Relaxed crystal structures

Ti2CCl2 (P-3m1), relaxed in r2SCAN+rVV10:
{"group": "P-3m1", "cell": {"a": 3.215, "c": 8.609}, "sites": [["C", "1a", 0, 0, 0], ["Ti", "2d", "1/3", "2/3", 0.1262], ["Cl", "2d", "2/3", "1/3", 0.3198]]}

Ti3C2Cl2 (P-3m1), relaxed in r2SCAN+rVV10:
{"group": "P-3m1", "cell": {"a": 3.173, "c": 11.475}, "sites": [["Ti", "1a", 0, 0, 0], ["C", "2d", "1/3", "2/3", 0.1103], ["Ti", "2d", "2/3", "1/3", 0.1994], ["Cl", "2c", 0, 0, 0.3474]]}

Ti2CF2 (P-3m1), relaxed in r2SCAN+rVV10:
{"group": "P-3m1", "cell": {"a": 3.038, "c": 6.942}, "sites": [["C", "1a", 0, 0, 0], ["Ti", "2d", "1/3", "2/3", 0.1635], ["F", "2d", "2/3", "1/3", 0.3403]]}

HfTiCF2 (P3m1), relaxed in r2SCAN+rVV10:
{"group": "P3m1", "cell": {"a": 3.164, "c": 6.909}, "sites": [["C", "1a", 0, 0, 0], ["Ti", "1b", "1/3", "2/3", 0.1587], ["Hf", "1c", "2/3", "1/3", 0.8222], ["F", "1c", "2/3", "1/3", 0.3351], ["F", "1b", "1/3", "2/3", 0.6317]]}

Li2Ti2CO2 (R-3m), relaxed in r2SCAN+rVV10:
{"group": "R-3m", "cell": {"a": 3.059, "c": 23.215}, "sites": [["C", "3a", 0, 0, 0], ["Ti", "6c", "1/3", "2/3", 0.0485], ["O", "6c", "2/3", "1/3", 0.1092], ["Li", "6c", 0, 0, 0.1364]]}

Ti2CH2 (P-3m1), relaxed in r2SCAN+rVV10:
{"group": "P-3m1", "cell": {"a": 3.08, "c": 5.026}, "sites": [["C", "1a", 0, 0, 0], ["Ti", "2d", "1/3", "2/3", 0.2328], ["H", "2d", "2/3", "1/3", 0.3878]]}

TiNbCCl2 (P3m1), relaxed in r2SCAN:
{"group": "P3m1", "cell": {"a": 3.285, "c": 8.925}, "sites": [["C", "1a", 0, 0, 0], ["Ti", "1b", "1/3", "2/3", 0.1151], ["Nb", "1c", "2/3", "1/3", 0.8764], ["Cl", "1c", "2/3", "1/3", 0.302], ["Cl", "1b", "1/3", "2/3", 0.6763]]}

Ti2COF (P3m1), relaxed in r2SCAN+rVV10:
{"group": "P3m1", "cell": {"a": 3.013, "c": 6.921}, "sites": [["C", "1a", 0, 0, 0], ["Ti", "1b", "1/3", "2/3", 0.1655], ["Ti", "1c", "2/3", "1/3", 0.8093], ["F", "1c", "2/3", "1/3", 0.3373], ["O", "1b", "1/3", "2/3", 0.6727]]}

Ti4CNF4 (P2/m), relaxed in r2SCAN+rVV10:
{"group": "P2/m", "cell": {"a": 5.264, "b": 3.034, "c": 6.865, "beta": 89.96}, "sites": [["C", "1a", 0, 0, 0], ["N", "1e", 0.5, 0.5, 0], ["Ti", "2m", 0.3266, 0, 0.1586], ["Ti", "2n", 0.8404, 0.5, 0.1632], ["F", "2m", 0.6597, 0, 0.3357], ["F", "2n", 0.1728, 0.5, 0.3417]]}

Ti2CF2 (R-3m), relaxed in r2SCAN+rVV10:
{"group": "R-3m", "cell": {"a": 3.034, "c": 21.069}, "sites": [["C", "3a", 0, 0, 0], ["Ti", "6c", "1/3", "2/3", 0.0539], ["F", "6c", "2/3", "1/3", 0.1123]]}

Ti2CF2 (R-3m), relaxed in r2SCAN+rVV10:
{"group": "R-3m", "cell": {"a": 2.956, "c": 21.919}, "sites": [["C", "3a", 0, 0, 0], ["Ti", "6c", "2/3", "1/3", 0.0548], ["F", "6c", 0, 0, 0.1145]]}
